Relaxed structures from a DFT study of N2O adsorbed on hydroxylated α-Al2O3(0001), with 15.3 bridging OH per nm²

They can include metastable forms and reference structures, such as a clean host or a free molecule. Learned potentials proposed many of the starting structures, and made any amorphous part.

A slab (Al49H21N2O85), relaxed in r2SCAN+rVV10 with the first 35 atoms held:
157
Lattice="12.5758 0 0 -6.2879 10.891 0 0 0 24" pbc="T T F"
Al 0.001 0 5
Al 8.085 1.556 5
Al 3.594 3.112 5
Al -0.897 4.668 5
Al 7.187 6.224 5
Al 2.696 7.78 5
Al -1.796 9.335 5
O 11.002 0.59 5.137
O 1.299 1.069 5.137
O 3.871 1.453 5.137
O 6.511 2.146 5.137
O 9.383 2.625 5.137
O -0.621 3.009 5.137
O 2.019 3.702 5.137
O 4.892 4.181 5.137
O 7.464 4.565 5.137
O -2.472 5.258 5.137
O 0.401 5.737 5.137
O 2.972 6.121 5.137
O 5.612 6.814 5.137
O -4.091 7.293 5.137
O -1.519 7.677 5.137
O 1.121 8.369 5.137
O 3.994 8.848 5.137
O 6.565 9.233 5.137
O -3.37 9.925 5.137
O -0.498 10.404 5.137
O 2.074 10.789 5.137
Al 5.391 1.038 6.002
Al 0.899 2.594 6.002
Al 8.984 4.149 6.002
Al 4.492 5.705 6.002
Al 0.001 7.261 6.002
Al -4.49 8.817 6.002
Al 3.594 10.373 6.002
Al 2.696 0.519 6.281
Al 10.78 2.075 6.281
Al 6.289 3.631 6.281
Al 1.797 5.187 6.281
Al -2.694 6.742 6.281
Al 5.39 8.299 6.281
Al 0.899 9.854 6.281
O 4.275 0.065 7.281
O 6.789 0.559 7.278
O 9.598 0.933 7.279
O -0.216 1.622 7.28
O 2.298 2.115 7.278
O 5.106 2.489 7.279
O 7.868 3.177 7.281
O 10.382 3.671 7.278
O 0.615 4.045 7.278
O 3.377 4.733 7.28
O 5.891 5.227 7.278
O 8.699 5.601 7.279
O -1.114 6.289 7.28
O 1.399 6.782 7.278
O 4.208 7.156 7.279
O 6.97 7.845 7.281
O -3.092 8.339 7.278
O -0.283 8.712 7.278
O 2.479 9.401 7.28
O 4.992 9.894 7.278
O -4.774 10.268 7.279
Al 0.001 -0.001 8.15
Al -1.795 9.334 8.15
Al 8.086 1.554 8.152
Al 3.594 3.111 8.151
Al -0.897 4.666 8.151
Al 7.188 6.222 8.151
Al 2.696 7.778 8.151
Al 5.387 1.038 8.611
Al 0.896 2.595 8.611
Al 8.98 4.15 8.611
Al 4.489 5.706 8.612
Al -0.001 7.262 8.611
Al -4.494 8.818 8.612
Al 3.59 10.373 8.611
O 8.36 0.121 9.464
O 11.185 0.478 9.466
O 1.112 0.964 9.464
O 3.868 1.677 9.464
O 6.693 2.033 9.469
O 9.196 2.52 9.466
O -0.623 3.233 9.463
O 2.203 3.591 9.467
O 4.706 4.076 9.467
O 7.462 4.789 9.464
O -2.289 5.146 9.468
O 0.214 5.632 9.466
O 2.971 6.344 9.464
O 5.797 6.702 9.469
O 8.299 7.189 9.467
O -1.522 7.899 9.461
O 1.306 8.257 9.466
O 3.808 8.744 9.466
O 6.564 9.456 9.464
O -3.189 9.812 9.473
O -0.684 10.298 9.464
Al 2.694 0.518 10.389
Al 10.78 2.073 10.386
Al 6.29 3.63 10.387
Al 1.798 5.185 10.387
Al -2.694 6.742 10.384
Al 5.391 8.297 10.387
Al 0.901 9.852 10.387
Al 12.554 0.02 10.719
Al 8.062 1.576 10.724
Al 3.571 3.131 10.723
Al -0.921 4.687 10.722
Al 7.165 6.245 10.723
Al 2.673 7.8 10.722
Al -1.815 9.354 10.719
O 6.937 0.443 11.611
H 4.829 0.608 11.628
O 9.604 1.099 11.567
O -0.423 1.542 11.626
O 2.441 2.001 11.605
H 0.33 2.157 11.645
O 5.112 2.656 11.57
O 7.662 3.098 11.629
O -2.046 3.555 11.609
O 0.62 4.212 11.567
O 3.17 4.653 11.629
O 6.042 5.111 11.612
O 8.707 5.771 11.569
O -1.319 6.21 11.626
O 1.547 6.667 11.608
H -0.562 6.821 11.643
O 4.214 7.322 11.568
O 6.763 7.766 11.63
O -2.93 8.222 11.625
O -0.273 8.877 11.56
O 2.274 9.321 11.628
O 5.141 9.779 11.609
H 3.027 9.935 11.649
O -4.772 10.441 11.577
O -2.211 10.882 11.62
H 8.416 3.711 11.65
H 3.922 5.269 11.65
H 7.513 8.384 11.657
H 7.328 0.149 12.437
H -1.651 3.27 12.436
H 6.442 4.825 12.436
H 1.939 6.384 12.438
H -2.491 7.906 12.42
H 5.537 9.497 12.436
H 9.774 1.353 12.473
H 2.799 1.729 12.453
H 5.274 2.927 12.473
H 0.787 4.468 12.473
H 8.871 6.039 12.472
H 4.381 7.582 12.473
H -0.11 9.097 12.476
H -4.642 10.752 12.474
O 2.813 0.176 14.343
N -1.729 9.566 14.387
N -2.58 10.298 14.353

A slab (Al49H21N2O85), relaxed in r2SCAN+rVV10 with the first 35 atoms held:
157
Lattice="12.5758 0 0 -6.2879 10.891 0 0 0 24" pbc="T T F"
Al 0.001 0 5
Al 8.085 1.556 5
Al 3.594 3.112 5
Al -0.897 4.668 5
Al 7.187 6.224 5
Al 2.696 7.78 5
Al -1.796 9.335 5
O 11.002 0.59 5.137
O 1.299 1.069 5.137
O 3.871 1.453 5.137
O 6.511 2.146 5.137
O 9.383 2.625 5.137
O -0.621 3.009 5.137
O 2.019 3.702 5.137
O 4.892 4.181 5.137
O 7.464 4.565 5.137
O -2.472 5.258 5.137
O 0.401 5.737 5.137
O 2.972 6.121 5.137
O 5.612 6.814 5.137
O -4.091 7.293 5.137
O -1.519 7.677 5.137
O 1.121 8.369 5.137
O 3.994 8.848 5.137
O 6.565 9.233 5.137
O -3.37 9.925 5.137
O -0.498 10.404 5.137
O 2.074 10.789 5.137
Al 5.391 1.038 6.002
Al 0.899 2.594 6.002
Al 8.984 4.149 6.002
Al 4.492 5.705 6.002
Al 0.001 7.261 6.002
Al -4.49 8.817 6.002
Al 3.594 10.373 6.002
Al 2.696 0.519 6.28
Al 10.78 2.075 6.281
Al 6.289 3.631 6.281
Al 1.797 5.187 6.281
Al -2.694 6.742 6.281
Al 5.39 8.299 6.281
Al 0.899 9.854 6.28
O 4.275 0.066 7.281
O 6.789 0.56 7.278
O 9.598 0.933 7.279
O -0.216 1.622 7.28
O 2.298 2.115 7.278
O 5.107 2.489 7.279
O 7.868 3.177 7.281
O 10.382 3.671 7.278
O 0.615 4.045 7.279
O 3.378 4.733 7.28
O 5.891 5.227 7.278
O 8.7 5.601 7.279
O -1.114 6.289 7.28
O 1.399 6.782 7.278
O 4.208 7.157 7.279
O 6.97 7.845 7.281
O -3.092 8.339 7.278
O -0.283 8.712 7.278
O 2.479 9.401 7.28
O 4.993 9.894 7.278
O -4.774 10.268 7.279
Al -1.795 9.334 8.149
Al 0.002 -0.001 8.15
Al 8.086 1.555 8.152
Al 3.595 3.111 8.151
Al -0.897 4.667 8.151
Al 7.188 6.222 8.151
Al 2.697 7.778 8.151
Al 5.388 1.039 8.61
Al 0.896 2.595 8.611
Al 8.981 4.15 8.612
Al 4.49 5.706 8.612
Al -0.001 7.262 8.611
Al -4.494 8.818 8.611
Al 3.591 10.373 8.612
O 8.36 0.121 9.464
O 11.186 0.478 9.467
O 1.112 0.965 9.465
O 3.869 1.678 9.463
O 6.693 2.033 9.47
O 9.196 2.52 9.467
O -0.623 3.233 9.463
O 2.204 3.591 9.466
O 4.706 4.077 9.467
O 7.463 4.789 9.464
O -2.289 5.146 9.468
O 0.214 5.632 9.466
O 2.971 6.344 9.464
O 5.797 6.702 9.469
O 8.3 7.19 9.468
O -1.522 7.9 9.46
O 1.306 8.257 9.466
O 3.808 8.744 9.466
O 6.565 9.456 9.466
O -3.188 9.812 9.471
O -0.683 10.298 9.462
Al 2.695 0.519 10.388
Al 10.781 2.074 10.387
Al 6.29 3.63 10.387
Al 1.798 5.186 10.387
Al -2.693 6.742 10.386
Al 5.391 8.297 10.388
Al 0.901 9.852 10.387
Al 12.555 0.02 10.721
Al 8.062 1.575 10.725
Al 3.57 3.132 10.722
Al -0.92 4.688 10.722
Al 7.165 6.245 10.723
Al 2.674 7.8 10.722
Al -1.814 9.354 10.717
O 6.937 0.443 11.611
H 4.831 0.612 11.614
O 9.605 1.099 11.567
O -0.422 1.542 11.627
O 2.443 2.002 11.604
H 0.331 2.158 11.645
O 5.111 2.656 11.572
O 7.663 3.098 11.629
O -2.045 3.555 11.61
O 0.621 4.212 11.567
O 3.17 4.653 11.629
O 6.042 5.111 11.612
O 8.707 5.772 11.57
O -1.319 6.211 11.627
O 1.548 6.668 11.608
H -0.562 6.822 11.644
O 4.215 7.322 11.568
O 6.764 7.766 11.63
O -2.93 8.226 11.623
O -0.273 8.878 11.56
O 2.274 9.321 11.627
O 5.142 9.779 11.61
H 3.027 9.936 11.649
O -4.769 10.442 11.58
O -2.208 10.884 11.612
H 8.417 3.711 11.65
H 3.922 5.269 11.65
H 7.515 8.383 11.657
H 7.323 0.146 12.439
H -1.65 3.27 12.437
H 6.444 4.824 12.435
H 1.938 6.385 12.438
H -2.502 7.919 12.427
H 5.54 9.495 12.437
H 9.773 1.353 12.474
H 2.804 1.734 12.453
H 5.268 2.939 12.473
H 0.791 4.465 12.473
H 8.867 6.045 12.473
H 4.381 7.581 12.474
H -0.108 9.105 12.475
H -4.634 10.752 12.476
O 3.211 0.542 14.394
N -1.327 9.936 14.393
N -2.181 10.666 14.382

A slab (Al49H21N2O85), relaxed in r2SCAN+rVV10 with the first 35 atoms held:
157
Lattice="12.5758 0 0 -6.2879 10.891 0 0 0 24" pbc="T T F"
Al 0.001 0 5
Al 8.085 1.556 5
Al 3.594 3.112 5
Al -0.897 4.668 5
Al 7.187 6.224 5
Al 2.696 7.78 5
Al -1.796 9.335 5
O 11.002 0.59 5.137
O 1.299 1.069 5.137
O 3.871 1.453 5.137
O 6.511 2.146 5.137
O 9.383 2.625 5.137
O -0.621 3.009 5.137
O 2.019 3.702 5.137
O 4.892 4.181 5.137
O 7.464 4.565 5.137
O -2.472 5.258 5.137
O 0.401 5.737 5.137
O 2.972 6.121 5.137
O 5.612 6.814 5.137
O -4.091 7.293 5.137
O -1.519 7.677 5.137
O 1.121 8.369 5.137
O 3.994 8.848 5.137
O 6.565 9.233 5.137
O -3.37 9.925 5.137
O -0.498 10.404 5.137
O 2.074 10.789 5.137
Al 5.391 1.038 6.002
Al 0.899 2.594 6.002
Al 8.984 4.149 6.002
Al 4.492 5.705 6.002
Al 0.001 7.261 6.002
Al -4.49 8.817 6.002
Al 3.594 10.373 6.002
Al 2.696 0.519 6.281
Al 10.78 2.075 6.281
Al 6.289 3.631 6.281
Al 1.797 5.187 6.281
Al -2.694 6.743 6.281
Al 5.39 8.298 6.281
Al 0.899 9.854 6.281
O 4.275 0.065 7.28
O 6.789 0.559 7.278
O 9.598 0.933 7.279
O -0.216 1.621 7.281
O 2.297 2.116 7.278
O 5.106 2.489 7.278
O 7.869 3.177 7.28
O 10.382 3.671 7.277
O 0.615 4.044 7.279
O 3.376 4.733 7.281
O 5.89 5.227 7.278
O 8.699 5.601 7.279
O -1.115 6.289 7.28
O 1.399 6.783 7.278
O 4.208 7.156 7.28
O 6.97 7.845 7.281
O -3.093 8.338 7.278
O -0.283 8.712 7.279
O 2.479 9.4 7.28
O 4.992 9.894 7.279
O -4.775 10.268 7.279
Al 3.595 3.11 8.15
Al -0.897 4.667 8.149
Al 8.086 1.554 8.151
Al 7.187 6.222 8.151
Al 2.696 7.778 8.152
Al -1.795 9.334 8.151
Al -6.287 10.89 8.151
Al 5.388 1.038 8.611
Al 0.895 2.595 8.612
Al 8.98 4.149 8.611
Al 4.488 5.706 8.612
Al -0.002 7.262 8.611
Al -4.494 8.817 8.611
Al 3.591 10.373 8.612
O 8.36 0.12 9.464
O 11.186 0.478 9.469
O 1.112 0.966 9.467
O 3.867 1.676 9.46
O 6.695 2.033 9.466
O 9.197 2.52 9.466
O -0.623 3.232 9.464
O 2.2 3.588 9.474
O 4.705 4.075 9.464
O 7.461 4.788 9.463
O -2.289 5.146 9.466
O 0.214 5.632 9.464
O 2.969 6.343 9.466
O 5.795 6.701 9.469
O 8.297 7.188 9.466
O -1.522 7.9 9.463
O 1.305 8.257 9.467
O 3.807 8.743 9.467
O 6.564 9.457 9.464
O -3.187 9.813 9.468
O -0.685 10.299 9.466
Al 2.696 0.518 10.384
Al 10.78 2.073 10.387
Al 6.29 3.628 10.387
Al 1.795 5.184 10.392
Al -2.694 6.741 10.386
Al 5.391 8.297 10.387
Al 0.899 9.852 10.387
Al 12.554 0.021 10.723
Al 8.062 1.576 10.722
Al 3.574 3.129 10.719
Al -0.922 4.687 10.717
Al 7.164 6.243 10.724
Al 2.673 7.799 10.723
Al -1.819 9.355 10.722
O 6.937 0.443 11.608
H 4.827 0.598 11.644
O 9.604 1.098 11.568
O -0.423 1.542 11.63
O 2.458 1.997 11.623
O 5.116 2.653 11.56
O 7.663 3.097 11.627
O -2.047 3.555 11.608
H 8.418 3.711 11.647
O 0.614 4.219 11.579
O 3.179 4.654 11.626
O 6.039 5.11 11.611
H 3.93 5.271 11.634
O 8.706 5.766 11.566
O -1.322 6.209 11.625
O 1.544 6.668 11.607
H -0.57 6.825 11.645
O 4.214 7.322 11.57
O 6.764 7.765 11.629
O -2.944 8.223 11.609
O -0.278 8.878 11.567
O 2.271 9.32 11.629
O 5.143 9.778 11.611
O -4.768 10.437 11.569
O -2.217 10.877 11.626
H 0.327 2.16 11.658
H 7.518 8.378 11.65
H 3.024 9.936 11.651
H 7.329 0.16 12.438
H 2.899 1.686 12.419
H -1.651 3.275 12.436
H 6.435 4.816 12.435
H -2.549 7.937 12.436
H 5.543 9.492 12.436
H 9.771 1.359 12.473
H 5.267 2.893 12.473
H 0.73 4.541 12.473
H 8.876 6.02 12.473
H 1.904 6.4 12.455
H 4.378 7.59 12.474
H -0.11 9.134 12.473
H -4.602 10.706 12.472
O 3.619 3.108 14.317
N 2.735 3.884 14.365
N 1.889 4.622 14.432
